Relaxed crystal structures

CdSnF6 (R-3), relaxed in r2SCAN0:
{"group": "R-3", "cell": {"a": 5.414, "c": 14.653}, "sites": [["Cd", "3a", 0, 0, 0], ["Sn", "3b", 0, 0, 0.5], ["F", "18f", -0.0599, 0.2963, 0.911]]}

CaThF6 (P-6m2), relaxed in r2SCAN0:
{"group": "P-6m2", "cell": {"a": 4.075, "c": 7.105}, "sites": [["Ca", "1c", "1/3", "2/3", 0], ["Th", "1f", "2/3", "1/3", 0.5], ["F", "1a", 0, 0, 0], ["F", "1b", 0, 0, 0.5], ["F", "2h", "1/3", "2/3", 0.3383], ["F", "2i", "2/3", "1/3", 0.1922]]}

MgSiF6 (P312), relaxed in r2SCAN0:
{"group": "P312", "cell": {"a": 4.623, "c": 4.341}, "sites": [["Mg", "1a", 0, 0, 0], ["Si", "1d", "1/3", "2/3", 0.5], ["F", "6l", 0.3227, 0.366, 0.2743]]}

MgSiF6 (I4/m), relaxed in r2SCAN0:
{"group": "I4/m", "cell": {"a": 5.071, "c": 7.269}, "sites": [["Mg", "2a", 0, 0, 0], ["Si", "2b", 0, 0, 0.5], ["F", "4e", 0, 0, 0.2696], ["F", "8h", 0.313, 0.2278, 0]]}
